Relaxed point defects in InBO3 (R-3c)

Each is one defect in a periodic cell, named by the atoms that it adds and removes. Nearby atoms may have rearranged, and its site needn't be the most stable one. Unless it was free, the lattice is the bulk crystal's, which may come from another functional.

One O vacancy (B22In22O65), relaxed in r2SCANh:
109
Lattice="-2.4129 -1.3931 10.3171 -9.6518 2.7862 -5.1586 2.4129 -9.7518 -5.1586" pbc="T T T"
In -7.229 -4.149 -7.757
O -5.507 -3.985 -6.471
O -3.111 -8.151 -6.433
B -7.12 -6.961 -6.446
B -2.419 -6.965 -6.449
O -7.792 -5.786 -6.436
O -8.263 -2.778 -6.443
In -4.932 -5.698 -5.257
In -7.226 -1.36 -5.135
O 0.704 -9.541 -3.853
B -4.815 -8.373 -3.857
O -1.365 -8.365 -3.87
B 0.006 -8.357 -3.866
O -4.135 -7.183 -3.874
O 0.69 -7.165 -3.87
O -1.732 -5.376 -3.884
O -8.612 -4.181 -3.874
B -7.237 -4.175 -3.864
O -3.823 -4.226 -3.927
B -2.454 -4.203 -3.903
O -6.559 -2.984 -3.872
O -8.97 -1.189 -3.871
O -4.173 -1.173 -3.866
O -8.962 1.189 -3.902
O -6.552 -5.364 -3.84
O -6.232 0.049 -3.818
In -7.235 -6.964 -2.574
In -2.405 -6.963 -2.588
In -4.815 -2.81 -2.611
In -7.336 1.512 -2.492
O -1.01 -9.751 -1.286
O -3.077 -8.561 -1.285
O -5.502 -6.767 -1.291
O -0.658 -6.775 -1.299
O -8.279 -5.567 -1.288
B -4.817 -5.577 -1.296
O -3.443 -5.574 -1.297
B 0.017 -5.577 -1.288
O -5.501 -4.386 -1.294
O -0.684 -4.395 -1.291
O -7.925 -2.568 -1.299
O -3.101 -2.584 -1.297
B -7.224 -1.382 -1.297
O -5.854 -1.405 -1.294
B -2.414 -1.395 -1.294
O -1.04 -1.398 -1.296
O -7.914 -0.192 -1.271
O -3.093 -0.202 -1.286
O -10.199 1.611 -1.304
In -4.82 -8.365 0.004
In 0.025 -8.361 -0.001
In -7.225 -4.161 -0.015
In -2.412 -4.179 -0.004
In -9.637 -0.022 0.022
In -4.826 -0.009 -0.004
O 0.698 -9.969 1.272
O -1.715 -8.155 1.286
O -6.551 -8.139 1.29
O -8.606 -6.964 1.296
O -3.777 -6.965 1.287
B -2.404 -6.967 1.283
B -7.232 -6.949 1.276
O -6.547 -5.761 1.272
O -1.719 -5.776 1.281
O -8.959 -3.969 1.271
O -4.13 -3.973 1.293
B -9.649 -2.784 1.289
O -6.187 -2.781 1.291
B -4.813 -2.782 1.293
O -1.372 -2.782 1.294
B 0.003 -2.784 1.279
O -8.958 -1.6 1.306
O -4.124 -1.595 1.295
O -6.545 0.19 1.307
O -8.603 1.394 1.283
In -2.416 -9.748 2.576
In -4.824 -5.571 2.576
In 0 -5.568 2.576
In -7.226 -1.404 2.596
In -2.388 -1.389 2.584
O -0.685 -9.544 3.865
O -3.459 -8.357 3.868
B 0 -8.353 3.867
O -5.524 -7.172 3.851
O -0.689 -7.165 3.865
O -3.096 -5.354 3.867
B -7.233 -4.19 3.871
O -5.861 -4.174 3.86
B -2.408 -4.166 3.872
O -1.034 -4.168 3.87
O -7.924 -2.999 3.878
O -3.087 -2.971 3.88
O -10.341 -1.19 3.859
O -5.491 -1.185 3.875
B -9.652 -0.003 3.866
O -8.277 -0.006 3.873
B -4.804 0.003 3.873
O -10.335 1.19 3.861
In 0.002 -11.142 5.148
In -2.419 -6.961 5.153
In -4.842 -2.786 5.17
O -1.371 -5.572 6.444
O -4.18 -4.398 6.444
O -1.729 -2.593 6.442
B -2.412 -1.401 6.443
B -7.275 -1.37 6.479
O -3.785 -1.397 6.452
O -6.557 -0.195 6.46
In -2.432 -4.192 7.73
